Relaxed structures: Fm-3m Pd(111) on Cc Cu2SiS3(010)

11 cells of Pd(111) on 2 of Cu2SiS3(010), with [2-31] along [101]; the film is strained by +4.3% and −0.9% in the plane and −1.3% along its normal. The learned potential PET-MAD placed the film on the substrate, for up to three pairs of terminations. DFT then relaxed up to 6 Å on each side of the interface, with the rest of the substrate held and the rest of the film rigid, and the same atoms of each slab alone.

The interface (Cu32Pd66S48Si16), relaxed in r2SCAN+rVV10:
162
Lattice="4.2906 5.9656 0 -8.2422 5.9656 0 0 0 48" pbc="T T F"
S 0.128 2.326 7.196
S -1.847 8.292 7.196
S -4.173 5.192 7.328
S 2.093 5.192 7.328
Si -4.512 3.282 8.043
Si 1.754 3.282 8.043
Cu -0.395 0.334 8.074
Cu -2.371 6.299 8.074
S -3.074 2.322 9.213
Cu -0.787 2.967 9.178
S -5.05 8.287 9.213
Cu -2.763 8.933 9.178
Cu -5.047 5.957 9.304
Cu 1.22 5.957 9.304
S -7.241 5.27 9.48
S -0.974 5.27 9.48
Cu -4.102 2.993 11.119
Cu -6.078 8.959 11.119
S 0.008 2.228 11.206
Si -8.145 6.096 11.169
Si -1.879 6.096 11.169
S -1.968 8.194 11.206
S -3.974 5.309 11.275
S 2.293 5.309 11.275
S -7.11 5.3 12.964
S -0.844 5.3 12.964
Cu -0.987 2.99 13.094
Si -5.024 6.106 13.062
Si 1.243 6.106 13.062
S -5.111 8.199 13.057
S 1.155 8.199 13.057
Cu -2.963 8.956 13.094
Cu -0.013 0.014 14.835
S -4.135 5.275 14.768
S 2.131 5.275 14.768
Cu -1.989 5.98 14.835
Cu -4.134 2.997 14.949
Cu 2.132 2.997 14.949
S -0.014 2.292 15.016
S -1.99 8.258 15.016
Si -0.903 3.124 16.721
S -0.99 5.216 16.726
Cu -5.108 5.973 16.69
Cu 1.159 5.973 16.69
Si -2.878 9.089 16.721
S -2.966 11.182 16.726
S -2.989 2.317 16.82
S -4.965 8.283 16.82
S 0.144 2.317 18.497
S -1.832 8.283 18.497
Cu 0.001 0.007 18.627
Si -4.036 3.124 18.596
Si 2.231 3.124 18.596
S -4.123 5.216 18.591
S 2.143 5.216 18.591
Cu -1.975 5.973 18.627
S -3.147 2.292 20.301
S -5.123 8.258 20.301
Cu -1.001 2.997 20.368
Cu -2.976 8.963 20.368
S -7.269 5.275 20.549
S -1.002 5.275 20.549
Cu -5.122 5.98 20.482
Cu 1.145 5.98 20.482
Cu -4.12 2.99 22.223
Cu 2.146 2.99 22.223
Si 0.085 0.141 22.255
S -0.002 2.234 22.26
Si -1.891 6.106 22.255
S -1.978 8.199 22.26
S -3.977 5.3 22.353
S 2.289 5.3 22.353
S -7.093 5.284 24.011
S -0.858 5.295 24.031
Si -5.019 6.11 24.138
Si 1.243 6.099 24.131
S -5.095 8.204 24.126
S 1.159 8.2 24.116
Cu -0.996 2.995 24.151
Cu -2.955 8.966 24.177
S 2.165 5.193 25.785
Cu -2.055 6.11 25.801
S -4.182 5.321 25.901
Cu 4.285 5.969 25.851
Cu 0.095 8.982 25.945
S 0.003 2.24 26.013
S -2.045 8.319 26.146
Cu -6.094 8.847 26.062
S -1.147 5.066 27.571
Cu 0.967 5.805 27.562
Cu -5.227 6.318 27.665
S -2.987 11.185 27.746
Si -1.029 2.921 27.752
S 1.218 8.16 27.776
Si -2.269 9.089 28.127
S -5.449 8.611 28.179
Pd 1.754 4.105 29.678
Pd -5.677 4.629 29.72
Pd -1.137 7.862 29.742
Pd -4.141 11.62 29.722
Pd -0.459 2.431 29.844
Pd -3.147 3.541 29.764
Pd -0.836 5.174 29.823
Pd -3.427 6.245 29.75
Pd 1.516 6.819 29.811
Pd -3.819 8.883 29.785
Pd -6.193 7.271 29.89
Pd -1.175 0.917 32.011
Pd -4.15 4.74 31.987
Pd 0.805 5.285 31.968
Pd -6.808 5.813 32.021
Pd -1.847 6.391 32.031
Pd 0.461 8.002 32.04
Pd -2.202 9.091 31.989
Pd -4.84 10.151 32.019
Pd 1.116 2.59 32.068
Pd -1.536 3.67 32.056
Pd -4.484 7.431 32.05
Pd 0.393 1.093 34.229
Pd -2.227 2.175 34.232
Pd 0.075 3.82 34.223
Pd -2.582 4.895 34.227
Pd 2.373 5.431 34.223
Pd -5.212 5.965 34.227
Pd -0.253 6.514 34.212
Pd -2.888 7.609 34.227
Pd -5.519 8.683 34.241
Pd -0.59 9.232 34.21
Pd -3.227 10.311 34.215
Pd -0.643 2.34 36.417
Pd -3.281 3.425 36.417
Pd 1.667 3.967 36.417
Pd -5.919 4.509 36.417
Pd -0.971 5.051 36.417
Pd 3.976 5.594 36.417
Pd -3.609 6.136 36.417
Pd 1.338 6.678 36.417
Pd -6.247 7.221 36.417
Pd -1.3 7.763 36.417
Pd -3.938 8.848 36.417
Pd 0.948 2.495 38.598
Pd -1.69 3.58 38.598
Pd -4.328 4.664 38.598
Pd 0.62 5.207 38.598
Pd -6.966 5.749 38.598
Pd -2.018 6.291 38.598
Pd 2.929 6.834 38.598
Pd -4.656 7.376 38.598
Pd 0.291 7.918 38.598
Pd -2.347 9.003 38.598
Pd -4.985 10.087 38.598
Pd 0.22 1.023 40.812
Pd -2.418 2.107 40.812
Pd -0.108 3.734 40.812
Pd -2.747 4.819 40.812
Pd 2.201 5.361 40.812
Pd -5.384 5.904 40.812
Pd -0.437 6.446 40.812
Pd -3.075 7.531 40.812
Pd -5.713 8.615 40.812
Pd -0.765 9.158 40.812
Pd -3.403 10.242 40.812

The strained slab of Fm-3m Pd(111) alone (Pd66), relaxed in r2SCAN+rVV10:
66
Lattice="4.2906 5.9656 0 -8.2422 5.9656 0 0 0 24" pbc="T T F"
Pd -0.455 2.422 6.506
Pd -3.092 3.508 6.506
Pd 1.853 4.049 6.507
Pd -5.73 4.592 6.507
Pd -0.782 5.134 6.506
Pd -3.419 6.219 6.507
Pd 1.528 6.761 6.507
Pd -6.06 7.304 6.506
Pd -1.11 7.846 6.507
Pd -3.75 8.931 6.507
Pd -4.078 11.642 6.507
Pd -1.183 0.942 8.723
Pd 1.125 2.569 8.723
Pd -1.512 3.654 8.722
Pd -4.151 4.738 8.723
Pd 0.797 5.281 8.723
Pd -6.788 5.823 8.723
Pd -1.84 6.365 8.723
Pd -4.48 7.45 8.721
Pd 0.47 7.993 8.723
Pd -2.17 9.077 8.723
Pd -4.808 10.161 8.723
Pd 0.408 1.092 10.909
Pd -2.231 2.177 10.909
Pd 0.078 3.804 10.909
Pd -2.559 4.888 10.909
Pd 2.389 5.431 10.909
Pd -5.197 5.974 10.909
Pd -0.249 6.516 10.91
Pd -2.888 7.6 10.909
Pd -5.525 8.685 10.909
Pd -0.579 9.227 10.909
Pd -3.216 10.312 10.91
Pd -0.633 2.331 13.099
Pd -3.271 3.416 13.099
Pd 1.677 3.958 13.099
Pd -5.909 4.5 13.099
Pd -0.961 5.043 13.099
Pd 3.986 5.585 13.099
Pd -3.599 6.127 13.099
Pd 1.348 6.67 13.099
Pd -6.237 7.212 13.099
Pd -1.29 7.754 13.099
Pd -3.928 8.839 13.099
Pd 0.958 2.486 15.28
Pd -1.68 3.571 15.28
Pd -4.318 4.655 15.28
Pd 0.63 5.198 15.28
Pd -6.955 5.74 15.28
Pd -2.008 6.282 15.28
Pd 2.939 6.824 15.28
Pd -4.646 7.367 15.28
Pd 0.301 7.909 15.28
Pd -2.337 8.994 15.28
Pd -4.974 10.078 15.28
Pd 0.23 1.014 17.494
Pd -2.408 2.098 17.494
Pd -0.098 3.725 17.494
Pd -2.736 4.81 17.494
Pd 2.211 5.352 17.494
Pd -5.374 5.895 17.494
Pd -0.427 6.437 17.494
Pd -3.065 7.522 17.494
Pd -5.703 8.606 17.494
Pd -0.755 9.149 17.494
Pd -3.393 10.233 17.494
